Relaxed structures from a DFT study of the reaction CH3* + H* → CH4(g) (recombinative desorption) at two neighbouring rebonded atoms at a step's foot (Ge-CH3 and Ge-H) on otherwise H-covered Si(001)-2×1 with rebonded SB steps

They can include metastable forms and reference structures, such as a clean host or a free molecule. Learned potentials proposed many of the starting structures, and made any amorphous part.

A slab (CGe2H94Si202), relaxed in r2SCAN+rVV10 with the first 128 atoms held:
299
Lattice="15.3748 0 0 0 30.7495 0 0 0 25" pbc="T T F"
H 1.922 0.789 6
H 5.766 0.789 6
H 9.609 0.789 6
H 13.453 0.789 6
H 1.922 3.055 6
H 5.766 3.055 6
H 9.609 3.055 6
H 13.453 3.055 6
H 1.922 4.633 6
H 5.766 4.633 6
H 9.609 4.633 6
H 13.453 4.633 6
H 1.922 6.899 6
H 5.766 6.899 6
H 9.609 6.899 6
H 13.453 6.899 6
H 1.922 8.476 6
H 5.766 8.476 6
H 9.609 8.476 6
H 13.453 8.476 6
H 1.922 10.742 6
H 5.766 10.742 6
H 9.609 10.742 6
H 13.453 10.742 6
H 1.922 12.32 6
H 5.766 12.32 6
H 9.609 12.32 6
H 13.453 12.32 6
H 1.922 14.586 6
H 5.766 14.586 6
H 9.609 14.586 6
H 13.453 14.586 6
H 1.922 16.164 6
H 5.766 16.164 6
H 9.609 16.164 6
H 13.453 16.164 6
H 1.922 18.43 6
H 5.766 18.43 6
H 9.609 18.43 6
H 13.453 18.43 6
H 1.922 20.007 6
H 5.766 20.007 6
H 9.609 20.007 6
H 13.453 20.007 6
H 1.922 22.273 6
H 5.766 22.273 6
H 9.609 22.273 6
H 13.453 22.273 6
H 1.922 23.851 6
H 5.766 23.851 6
H 9.609 23.851 6
H 13.453 23.851 6
H 1.922 26.117 6
H 5.766 26.117 6
H 9.609 26.117 6
H 13.453 26.117 6
H 1.922 27.695 6
H 5.766 27.695 6
H 9.609 27.695 6
H 13.453 27.695 6
H 1.922 29.961 6
H 5.766 29.961 6
H 9.609 29.961 6
H 13.453 29.961 6
Si 1.922 1.922 6.968
Si 5.766 1.922 6.968
Si 9.609 1.922 6.968
Si 13.453 1.922 6.968
Si 1.922 5.766 6.968
Si 5.766 5.766 6.968
Si 9.609 5.766 6.968
Si 13.453 5.766 6.968
Si 1.922 9.609 6.968
Si 5.766 9.609 6.968
Si 9.609 9.609 6.968
Si 13.453 9.609 6.968
Si 1.922 13.453 6.968
Si 5.766 13.453 6.968
Si 9.609 13.453 6.968
Si 13.453 13.453 6.968
Si 1.922 17.297 6.968
Si 5.766 17.297 6.968
Si 9.609 17.297 6.968
Si 13.453 17.297 6.968
Si 1.922 21.14 6.968
Si 5.766 21.14 6.968
Si 9.609 21.14 6.968
Si 13.453 21.14 6.968
Si 1.922 24.984 6.968
Si 5.766 24.984 6.968
Si 9.609 24.984 6.968
Si 13.453 24.984 6.968
Si 1.922 28.828 6.968
Si 5.766 28.828 6.968
Si 9.609 28.828 6.968
Si 13.453 28.828 6.968
Si 0 1.922 8.327
Si 3.844 1.922 8.327
Si 7.687 1.922 8.327
Si 11.531 1.922 8.327
Si 0 5.766 8.327
Si 3.844 5.766 8.327
Si 7.687 5.766 8.327
Si 11.531 5.766 8.327
Si 0 9.609 8.327
Si 3.844 9.609 8.327
Si 7.687 9.609 8.327
Si 11.531 9.609 8.327
Si 0 13.453 8.327
Si 3.844 13.453 8.327
Si 7.687 13.453 8.327
Si 11.531 13.453 8.327
Si 0 17.297 8.327
Si 3.844 17.297 8.327
Si 7.687 17.297 8.327
Si 11.531 17.297 8.327
Si 0 21.14 8.327
Si 3.844 21.14 8.327
Si 7.687 21.14 8.327
Si 11.531 21.14 8.327
Si 0 24.984 8.327
Si 3.844 24.984 8.327
Si 7.687 24.984 8.327
Si 11.531 24.984 8.327
Si 0 28.828 8.327
Si 3.844 28.828 8.327
Si 7.687 28.828 8.327
Si 11.531 28.828 8.327
Si 0.001 3.843 9.629
Si 3.843 3.843 9.629
Si 7.687 3.843 9.629
Si 11.531 3.843 9.629
Si 3.866 11.528 9.615
Si 7.674 11.524 9.627
Si 11.544 11.524 9.627
Si 15.353 11.528 9.615
Si 3.863 26.911 9.615
Si 7.668 26.911 9.615
Si 11.551 26.911 9.615
Si 15.355 26.911 9.615
Si 3.868 15.381 9.667
Si 7.662 15.381 9.669
Si 11.557 15.381 9.67
Si 15.351 15.381 9.667
Si 3.876 19.219 9.71
Si 7.654 19.219 9.71
Si 11.565 19.219 9.71
Si 15.342 19.219 9.71
Si 3.868 23.057 9.668
Si 7.662 23.057 9.668
Si 11.556 23.057 9.668
Si 15.35 23.057 9.668
Si 0.003 7.714 9.788
Si 3.841 7.714 9.788
Si 7.682 7.715 9.791
Si 11.536 7.715 9.791
Si 3.846 30.719 9.794
Si 7.686 30.719 9.795
Si 11.533 30.719 9.795
Si 15.373 30.719 9.794
Si 1.922 3.842 10.944
Si 5.765 3.84 10.943
Si 9.609 3.837 10.942
Si 13.453 3.84 10.944
Si 1.922 11.498 10.864
Si 9.609 11.494 10.907
Si 1.922 26.94 10.869
Si 9.609 26.941 10.868
Si 5.771 11.58 10.964
Si 13.448 11.58 10.964
Si 1.922 15.381 10.953
Si 9.609 15.385 10.954
Si 1.922 19.219 11.006
Si 9.609 19.222 11.004
Si 1.922 23.056 10.953
Si 9.609 23.059 10.951
Si 5.765 26.858 10.957
Si 13.453 26.858 10.957
Si 5.764 15.431 11.072
Si 13.455 15.431 11.072
Si 5.765 23.011 11.072
Si 13.453 23.011 11.072
Si 9.609 7.741 11.224
Si 1.922 7.755 11.232
Si 5.758 7.768 11.235
Si 13.461 7.768 11.235
Si 5.765 19.221 11.173
Si 13.454 19.221 11.173
Si 1.922 30.678 11.234
Si 5.766 30.659 11.245
Si 9.609 30.679 11.235
Si 13.453 30.659 11.245
Si 1.922 13.392 12.159
Si 9.609 13.407 12.181
Si 1.922 25.043 12.161
Si 9.609 25.045 12.16
Si 5.761 13.475 12.342
Si 13.458 13.475 12.342
Si 1.922 17.269 12.304
Si 9.609 17.276 12.304
Si 1.922 21.168 12.304
Si 9.609 21.172 12.302
Si 5.765 24.968 12.338
Si 13.453 24.968 12.338
Si 1.922 2.008 12.428
Si 5.766 2.002 12.427
Si 9.609 2.008 12.43
Si 13.453 2.002 12.427
Si 1.922 5.676 12.428
Si 5.764 5.68 12.423
Si 9.609 5.67 12.423
Si 13.455 5.68 12.423
Si 1.922 9.847 12.517
Si 9.61 9.801 12.537
Si 5.731 9.856 12.543
Si 13.488 9.857 12.544
Si 1.922 28.588 12.525
Si 9.609 28.589 12.524
Si 5.765 17.276 12.556
Si 13.454 17.276 12.556
Si 5.765 21.167 12.555
Si 13.453 21.167 12.555
Si 5.765 28.558 12.559
Si 13.453 28.558 12.559
Si -0.001 2.636 13.642
Si 3.845 2.636 13.642
Si 7.685 2.639 13.643
Si 11.533 2.639 13.643
Si -0.001 5.047 13.641
Si 3.845 5.047 13.641
Si 11.533 5.05 13.639
Si 7.685 5.051 13.639
Si 0.066 13.13 13.569
Si 3.779 13.13 13.568
Si 7.744 13.192 13.58
Si 11.474 13.193 13.578
Si 0.062 25.304 13.567
Si 3.781 25.304 13.567
Si 7.75 25.307 13.566
Si 11.469 25.307 13.566
Si 0.036 10.628 13.73
Si 3.809 10.628 13.73
Si 0.024 27.802 13.736
Si 3.82 27.802 13.736
Si 7.711 27.804 13.736
Si 11.507 27.804 13.736
Ge 7.689 10.62 13.774
Ge 11.53 10.62 13.775
Si 0.116 17.18 13.804
Si 3.728 17.18 13.804
Si 7.803 17.203 13.804
Si 11.416 17.203 13.804
Si 0.116 21.257 13.804
Si 3.728 21.257 13.804
Si 7.803 21.267 13.802
Si 11.416 21.267 13.802
Si 0.712 15.066 14.901
Si 3.132 15.066 14.901
Si 8.398 15.108 14.916
Si 10.82 15.109 14.917
Si 0.712 23.37 14.901
Si 3.132 23.37 14.901
Si 8.399 23.377 14.9
Si 10.819 23.378 14.9
H 0 2.11 15.039
H 3.843 2.11 15.039
H 7.686 2.114 15.041
H 11.533 2.113 15.04
H 3.846 5.574 15.039
H 7.688 5.587 15.033
H 11.531 5.583 15.034
H 15.373 5.574 15.039
Si 0.715 19.219 14.981
Si 3.129 19.219 14.981
Si 8.402 19.237 14.981
Si 10.816 19.237 14.981
H 0.049 10.134 15.139
H 3.796 10.134 15.139
H 0.04 28.294 15.146
H 3.804 28.294 15.146
H 7.727 28.296 15.145
H 11.491 28.296 15.145
H 9.827 12.194 16.245
H 0.228 15.067 16.315
H 3.618 15.066 16.314
H 7.904 15.112 16.326
H 11.313 15.109 16.326
H 0.227 23.37 16.314
H 3.616 23.37 16.314
H 7.913 23.375 16.313
H 11.305 23.375 16.313
H 0.222 19.219 16.391
H 3.622 19.219 16.391
H 7.906 19.233 16.39
H 11.312 19.233 16.39
H 8.256 12.258 17.076
C 9.328 12.126 17.212
H 9.524 11.147 17.645
H 9.711 12.902 17.872
